Relaxed structures from a DFT study of an N vacancy near the interface of Al2O3 on GaN(0001)

They can include metastable forms and reference structures, such as a clean host or a free molecule. Learned potentials proposed many of the starting structures, and made any amorphous part.

A reaction's end (Al52Ga75H6N74O79, charge +1), relaxed in HSE06:
286
Lattice="11.4785 0 0 -0.4415 11.47 0 -0.3313 -0.3754 23.6772" pbc="T T T"
N 7.859 5.497 0.047
N 0.792 10.087 0.044
N 8.74 2.456 0.12
N 2.525 4.004 0.079
N 10.954 4.784 0.129
N 6.538 0.171 0.24
N 0.335 1.686 0.198
N 4.746 6.266 0.173
N 6.96 8.555 0.157
N 3.902 9.364 0.192
N 1.682 7.062 0.263
N 10.043 7.832 0.299
N 9.154 10.889 0.287
Ga 5.158 1.482 0.672
Ga 2.157 2.194 0.699
Ga 7.354 3.737 0.673
Ga 4.31 4.468 0.747
Ga 2.543 10.627 0.742
Ga 10.475 3.007 0.77
Ga 1.224 5.241 0.8
Ga 9.575 6.002 0.8
Ga 6.555 6.75 0.77
Ga 3.48 7.573 0.82
Ga 0.34 8.356 0.836
Ga 5.666 9.828 0.827
Ga 10.964 11.337 0.799
Ga 8.299 0.73 0.854
Ga 8.682 9.084 0.885
N 5.185 1.439 2.667
N 2.112 2.198 2.674
N 10.503 2.968 2.725
N 7.397 3.726 2.677
N 4.308 4.487 2.714
N 1.228 5.26 2.749
N 6.531 6.785 2.734
N 2.54 10.62 2.711
N 10.954 11.372 2.745
N 8.289 0.688 2.783
N 9.612 6.013 2.754
N 3.437 7.561 2.763
N 0.354 8.328 2.777
N 8.722 9.089 2.811
N 5.648 9.852 2.767
Ga 3.433 0.934 3.339
Ga 5.642 3.211 3.327
Ga 2.551 3.97 3.35
Ga 4.766 6.268 3.349
Ga 6.508 0.183 3.365
Ga 0.354 1.694 3.357
Ga 8.727 2.481 3.367
Ga 10.939 4.745 3.377
Ga 7.84 5.495 3.354
Ga 1.673 7.041 3.387
Ga 10.055 7.8 3.383
Ga 6.956 8.566 3.402
Ga 3.87 9.358 3.366
Ga 0.796 10.113 3.398
Ga 9.18 10.882 3.397
N 6.52 0.174 5.319
N 3.425 0.929 5.304
N 0.35 1.685 5.321
N 8.743 2.463 5.327
N 5.646 3.216 5.293
N 2.545 3.971 5.315
N 10.94 4.739 5.338
N 7.851 5.509 5.311
N 4.763 6.281 5.312
N 10.061 7.8 5.341
N 6.968 8.581 5.35
N 3.868 9.352 5.326
N 0.786 10.101 5.349
N 1.666 7.035 5.354
N 9.189 10.874 5.35
Ga 5.189 1.44 5.942
Ga 7.409 3.73 5.944
Ga 4.319 4.488 5.915
Ga 1.223 5.236 5.948
Ga 6.537 6.787 5.942
Ga 3.447 7.562 5.922
Ga 11.392 -0.089 5.992
Ga 8.291 0.675 5.957
Ga 2.106 2.191 5.97
Ga 10.509 2.952 5.974
Ga 9.61 6.015 5.958
Ga 0.337 8.322 5.96
Ga 8.745 9.087 5.969
Ga 5.638 9.864 5.954
Ga 2.547 10.625 5.971
N 8.298 0.66 7.913
N 5.177 1.44 7.892
N 2.1 2.195 7.937
N 10.525 2.943 7.94
N 7.419 3.731 7.897
N 4.316 4.501 7.863
N 1.216 5.235 7.949
N 9.61 6.013 7.913
N 6.545 6.804 7.892
N 3.435 7.564 7.905
N 0.347 8.303 7.948
N 8.77 9.081 7.925
N 5.631 9.869 7.908
N 2.534 10.621 7.928
N -0.065 -0.108 7.956
Ga 1.677 7.027 8.391
Ga 6.517 0.195 8.545
Ga 8.742 2.444 8.534
Ga 5.642 3.222 8.492
Ga 2.583 3.965 8.54
Ga 4.783 6.278 8.473
Ga 6.981 8.606 8.507
Ga 3.864 9.366 8.535
Ga 3.426 0.929 8.581
Ga 0.355 1.662 8.629
Ga 10.895 4.736 8.576
Ga 7.846 5.516 8.552
Ga 10.057 7.774 8.581
Ga 0.799 10.077 8.616
Ga 9.198 10.872 8.573
N 5.637 3.248 10.416
N 4.781 6.307 10.397
N 6.992 8.656 10.44
N 6.491 0.238 10.493
N 3.393 0.934 10.538
N 8.755 2.457 10.471
N 2.594 4.017 10.501
N 10.895 4.763 10.546
N 7.818 5.526 10.517
N 10.078 7.739 10.536
N 3.833 9.362 10.484
N 9.228 10.879 10.522
N 0.356 1.63 10.63
N 0.82 9.979 10.589
Ga 7.397 3.709 11.047
Ga 1.235 5.3 10.989
Ga 10.488 2.933 11.144
Ga 4.387 4.54 11.069
Ga 6.528 6.862 11.076
Ga 3.546 7.582 11.091
Ga 8.769 9.112 11.094
Ga 5.645 9.917 11.055
Ga 8.289 0.673 11.164
Ga 5.157 1.515 11.156
Ga 2.123 2.235 11.214
Ga 2.541 10.628 11.232
Ga 9.534 6.009 11.288
Ga 0.291 8.249 11.306
Ga -0.509 11.269 11.302
H 8.327 0.624 12.703
O 1.095 5.072 12.812
O 6.62 7.389 12.831
O 4.831 1.917 12.925
O 7.326 3.363 12.866
O 4.798 4.75 12.903
O 3.963 7.443 12.862
O 9.08 8.974 12.918
O 5.336 9.978 12.862
O 1.848 2.501 13.048
O 10.396 3.024 13.07
O 9.045 6.133 13.139
O -0.226 10.702 13.088
O 2.574 10.887 13.108
O 0.157 7.818 13.156
Al 5.617 3.284 13.739
Al 8.171 7.675 13.678
Al 0.503 3.623 13.788
H 2.551 8.381 13.831
Al 5.347 8.373 13.82
Al 8.726 2.912 13.886
Al 4.073 6.017 13.931
Al 4.198 10.896 13.933
Al 0.856 6.384 13.962
Al 10.545 9.236 14.095
H 1.982 8.674 14.192
Al 1.122 11.186 14.33
Al 2.817 2.433 14.559
O 8.639 1.341 14.745
O 2.466 6.136 14.75
O -0.281 5.228 14.814
Al 9.346 5.74 14.928
O 6.985 8.619 14.852
O 5.51 0.497 15.015
O 4.122 3.608 14.997
O 4.331 9.436 14.984
O 5.106 6.857 15.057
O 9.636 7.641 15.103
O 0.386 0.829 15.152
O 3.004 0.78 15.247
O 6.652 2.987 15.225
O 8.972 4.026 15.18
O 9.424 10.274 15.214
O 0.648 9.681 15.267
Al 10.125 0.53 15.378
O 1.34 3.175 15.36
Al 7.011 1.184 15.595
O 7.54 5.952 15.671
Al 7.957 9.65 15.948
Al 6.513 7.326 16.139
Al 7.461 4.23 16.292
Al 4.483 0.855 16.509
Al 2.449 6.507 16.488
Al 0.614 1.999 16.642
Al -0.133 5.085 16.625
O 7.242 11.103 16.552
Al 4.345 3.971 16.735
Al 4.086 9.173 16.667
O 10.316 1.476 16.841
O 0.757 6.55 16.81
O 2.594 8.24 16.802
O 9.752 5.83 16.949
Al 0.961 9.081 16.898
Al 9.608 7.61 17.037
O 7.963 8.284 17.086
O 6.14 1.445 17.206
O 3.808 2.382 17.294
O 5.921 4.529 17.374
O 3.225 5.227 17.414
O 5.326 8.052 17.355
O 10.751 8.901 17.448
O 0.02 3.586 17.514
O 3.971 10.764 17.462
O 8.505 3.833 17.772
Al 9.537 2.462 18.04
Al 7.133 0.368 18.077
O 1.49 1.397 18.116
O 1.539 9.846 18.474
Al 9.063 5.36 18.704
O 8.484 1.183 18.758
Al 3.309 2.334 18.991
O 9.684 7.205 18.997
Al 5.063 7.684 19.074
Al 10.269 9.323 19.126
Al 1.526 -0.017 19.201
Al 5.889 4.645 19.206
O 5.897 10.796 19.251
O -0.638 11.033 19.316
Al 0.308 3.474 19.386
O 2.137 3.683 19.363
Al 2.92 5.33 19.378
O 4.641 6.016 19.424
O 1.654 6.649 19.439
O 3.731 8.815 19.419
O 8.677 10.125 19.374
Al 4.079 10.655 19.363
O 10.549 2.209 19.5
O 10.704 4.962 19.457
O 3.382 0.607 19.597
Al 9.853 0.51 19.689
O 4.812 3.278 19.68
O 7.534 5.203 19.712
Al 1.927 8.45 19.658
Al -0.213 6.669 19.827
O 6.486 8.107 19.948
Al 7.104 9.697 19.879
O 0.097 8.502 20.087
O 1.576 -0.284 21.138
O 0.532 3.627 21.313
O 3.037 5.146 21.305
O 3.964 10.621 21.322
O 9.315 0.634 21.419
O 6.73 2.098 21.357
O 3.401 2.287 21.549
O 5.8 4.778 21.539
O 2.028 8.647 21.474
Al 5.239 2.947 21.564
O 8.958 3.859 21.594
O 10.771 6.319 21.565
O 7.235 9.761 21.646
Al 3.155 0.457 21.677
Al 7.598 5.131 21.655
O 8.013 6.923 21.734
O 4.821 7.646 21.749
O 10.023 9.264 21.753
Al 0.469 9.595 21.772
Al 8.342 2.138 21.911
Al 2.232 3.647 21.861
Al 10.603 4.519 21.92
Al 6.625 8.071 21.894
Al 4.473 5.899 21.987
Al 3.653 9.005 22.012
Al 8.76 10.479 22.144
Al 9.62 7.528 22.15
H 6.245 -0.236 22.898
H -0.02 1.29 22.857
H 1.347 6.715 22.922
N 3.09 0.512 23.654
N 5.258 2.865 23.658

A reaction's end (Al52Ga75H6N74O79, charge +1), relaxed in HSE06:
286
Lattice="11.4785 0 0 -0.4415 11.47 0 -0.3313 -0.3754 23.6772" pbc="T T T"
N 7.854 5.495 0.043
N 0.791 10.085 0.046
N 8.733 2.453 0.119
N 2.522 4.002 0.076
N 10.949 4.781 0.126
N 6.533 0.167 0.241
N 0.331 1.682 0.193
N 4.744 6.265 0.172
N 6.957 8.553 0.158
N 3.9 9.361 0.191
N 1.678 7.059 0.261
N 10.04 7.831 0.298
N 9.151 10.888 0.287
Ga 5.156 1.48 0.672
Ga 2.153 2.19 0.693
Ga 7.349 3.736 0.674
Ga 4.308 4.466 0.744
Ga 2.542 10.624 0.743
Ga 10.47 3.002 0.765
Ga 1.22 5.238 0.797
Ga 9.569 6.001 0.797
Ga 6.551 6.749 0.772
Ga 3.476 7.57 0.819
Ga 0.337 8.354 0.836
Ga 5.663 9.824 0.831
Ga 10.961 11.333 0.8
Ga 8.294 0.726 0.854
Ga 8.678 9.083 0.885
N 5.179 1.437 2.667
N 2.106 2.19 2.666
N 10.492 2.96 2.717
N 7.389 3.725 2.678
N 4.304 4.486 2.708
N 1.219 5.253 2.745
N 9.599 6.012 2.749
N 6.523 6.784 2.736
N 2.536 10.614 2.711
N 10.946 11.366 2.744
N 8.28 0.683 2.782
N 3.43 7.556 2.76
N 0.346 8.324 2.775
N 8.714 9.086 2.811
N 5.641 9.847 2.77
Ga 3.427 0.928 3.336
Ga 0.347 1.689 3.349
Ga 5.634 3.21 3.328
Ga 2.549 3.961 3.336
Ga 6.5 0.179 3.367
Ga 8.716 2.477 3.364
Ga 10.922 4.739 3.363
Ga 7.83 5.494 3.359
Ga 4.757 6.266 3.351
Ga 1.665 7.036 3.384
Ga 10.046 7.797 3.381
Ga 6.95 8.562 3.409
Ga 3.863 9.351 3.37
Ga 0.79 10.107 3.396
Ga 9.171 10.876 3.399
N 6.507 0.17 5.321
N 3.42 0.92 5.301
N 0.338 1.679 5.311
N 8.722 2.456 5.324
N 5.634 3.217 5.295
N 2.545 3.955 5.294
N 10.908 4.729 5.316
N 7.834 5.511 5.319
N 4.751 6.281 5.313
N 1.652 7.023 5.346
N 10.049 7.798 5.338
N 3.859 9.343 5.33
N 0.778 10.096 5.347
N 6.959 8.577 5.359
N 9.176 10.867 5.352
Ga 5.179 1.44 5.943
Ga 7.396 3.73 5.947
Ga 4.308 4.491 5.916
Ga 1.202 5.206 5.903
Ga 3.429 7.555 5.931
Ga 11.381 -0.096 5.986
Ga 8.277 0.668 5.957
Ga 2.097 2.18 5.956
Ga 10.491 2.941 5.958
Ga 9.596 6.017 5.958
Ga 6.518 6.786 5.959
Ga 0.326 8.315 5.956
Ga 8.737 9.08 5.981
Ga 5.629 9.86 5.96
Ga 2.539 10.618 5.97
N -0.079 -0.116 7.949
N 8.282 0.652 7.915
N 5.167 1.45 7.896
N 2.087 2.175 7.923
N 10.496 2.92 7.922
N 7.404 3.739 7.903
N 4.301 4.516 7.87
N 1.179 5.167 7.856
N 9.594 6.023 7.92
N 6.515 6.809 7.915
N 3.395 7.558 7.915
N 0.342 8.294 7.937
N 8.767 9.072 7.944
N 5.623 9.869 7.914
N 2.529 10.617 7.926
Ga 1.631 6.954 8.343
Ga 8.716 2.438 8.529
Ga 5.624 3.236 8.499
Ga 2.564 3.951 8.499
Ga 10.866 4.713 8.531
Ga 4.744 6.3 8.511
Ga 6.973 8.61 8.524
Ga 3.855 9.359 8.541
Ga 6.501 0.199 8.551
Ga 3.419 0.924 8.573
Ga 0.338 1.655 8.611
Ga 7.828 5.527 8.56
Ga 10.073 7.778 8.608
Ga 0.791 10.071 8.605
Ga 9.187 10.87 8.577
H 1.417 6.508 10.027
N 5.614 3.291 10.426
N 6.485 0.278 10.502
N 3.398 0.95 10.533
N 8.716 2.456 10.466
N 2.592 3.98 10.471
N 10.811 4.712 10.513
N 7.802 5.556 10.529
N 4.71 6.373 10.451
N 6.999 8.673 10.463
N 3.882 9.439 10.482
N 9.218 10.887 10.53
N 0.336 1.648 10.618
N 10.149 7.757 10.585
N 0.814 10.056 10.574
Ga 1.139 5.095 10.928
Ga 7.38 3.731 11.048
Ga 10.439 2.909 11.141
Ga 4.356 4.579 11.085
Ga 6.506 6.884 11.101
Ga 8.78 9.116 11.115
Ga 5.669 9.963 11.077
Ga 8.275 0.684 11.17
Ga 5.143 1.552 11.165
Ga 2.117 2.218 11.193
Ga 3.594 7.735 11.232
Ga 2.551 10.655 11.216
Ga -0.079 -0.165 11.296
Ga 9.532 6.025 11.294
H 1.93 7.709 11.458
Ga 0.284 8.428 11.453
H 8.334 0.637 12.709
O 1.066 5.123 12.761
O 4.773 1.975 12.932
O 7.314 3.374 12.867
O 4.787 4.798 12.918
O 6.634 7.398 12.861
O 9.1 8.976 12.939
O 5.368 10.013 12.892
O 1.844 2.534 13.015
O 4.002 7.55 12.982
O 10.391 3.029 13.067
O -0.214 10.678 13.077
O 2.578 10.832 13.102
O 9.069 6.14 13.152
O 0.198 7.885 13.266
Al 5.608 3.317 13.749
Al 8.187 7.678 13.698
Al 0.504 3.639 13.778
Al 8.718 2.918 13.889
Al 5.377 8.414 13.865
Al 4.099 6.079 13.957
Al 0.859 6.399 13.966
Al 4.187 10.893 13.953
Al 10.567 9.229 14.145
Al 1.146 11.149 14.331
Al 2.85 2.425 14.504
O 8.652 1.342 14.746
O 2.469 6.193 14.731
O -0.256 5.218 14.811
Al 9.358 5.74 14.945
O 6.998 8.63 14.88
O 5.525 0.508 15.005
O 4.132 3.611 14.999
O 4.313 9.445 15.005
O 5.123 6.853 15.127
O 9.637 7.643 15.122
O 0.414 0.805 15.151
O 3.035 0.77 15.209
O 6.666 2.993 15.22
O 8.978 4.03 15.181
O 9.45 10.278 15.241
O 1.366 3.162 15.329
O 0.706 9.648 15.262
Al 10.148 0.538 15.374
Al 7.024 1.187 15.592
O 7.559 5.959 15.694
Al 7.979 9.655 15.971
Al 6.533 7.333 16.175
Al 7.466 4.233 16.297
Al 4.498 0.862 16.503
Al 2.471 6.519 16.482
Al 0.646 2.006 16.628
Al -0.103 5.097 16.627
O 7.25 11.106 16.555
Al 4.348 3.971 16.734
Al 4.101 9.183 16.691
O 10.341 1.506 16.821
O 0.771 6.58 16.784
O 2.625 8.236 16.832
O 9.777 5.824 16.947
Al 0.981 9.053 16.897
Al 9.62 7.604 17.054
O 7.98 8.289 17.109
O 6.154 1.453 17.202
O 3.816 2.379 17.29
O 5.925 4.524 17.377
O 3.221 5.224 17.406
O 5.351 8.081 17.383
O 10.764 8.899 17.448
O 0.073 3.601 17.507
O 3.983 10.78 17.472
O 8.517 3.834 17.771
Al 9.543 2.458 18.032
Al 7.137 0.371 18.078
O 1.511 1.397 18.109
O 1.544 9.841 18.474
O 8.498 1.178 18.748
Al 9.071 5.354 18.706
Al 3.311 2.33 18.984
O 9.69 7.193 18.993
Al 5.068 7.69 19.09
Al 10.286 9.338 19.121
Al 1.539 -0.018 19.196
Al 5.891 4.644 19.209
O 5.909 10.8 19.258
O -0.628 11.044 19.306
Al 0.32 3.477 19.38
O 2.147 3.681 19.369
Al 2.923 5.331 19.378
O 4.643 6.018 19.418
O 1.654 6.649 19.435
O 3.737 8.822 19.431
O 8.69 10.127 19.378
Al 4.09 10.661 19.374
O 10.56 2.213 19.487
O 10.712 4.959 19.456
O 3.387 0.607 19.603
Al 9.863 0.515 19.69
O 4.813 3.275 19.677
O 7.538 5.201 19.71
Al 1.931 8.451 19.659
Al -0.21 6.668 19.83
Al 7.116 9.696 19.88
O 6.495 8.107 19.957
O 0.098 8.502 20.087
O 1.579 -0.287 21.136
O 0.534 3.626 21.31
O 3.038 5.149 21.304
O 3.969 10.624 21.328
O 9.32 0.638 21.417
O 6.73 2.097 21.35
O 5.8 4.778 21.532
O 2.029 8.645 21.475
O 3.404 2.286 21.551
Al 5.238 2.944 21.562
O 8.959 3.857 21.591
O 10.771 6.318 21.564
O 7.241 9.763 21.648
Al 3.156 0.457 21.679
Al 7.599 5.131 21.655
O 8.015 6.922 21.735
O 4.823 7.645 21.745
O 10.027 9.266 21.755
Al 0.472 9.594 21.775
Al 8.339 2.137 21.911
Al 2.234 3.647 21.858
Al 10.604 4.516 21.918
Al 6.628 8.073 21.897
Al 4.474 5.899 21.988
Al 3.655 9.004 22.012
Al 8.765 10.481 22.145
Al 9.622 7.529 22.15
H 6.24 -0.242 22.899
H -0.025 1.283 22.851
H 1.344 6.713 22.92
N 3.088 0.508 23.654
N 5.256 2.862 23.655
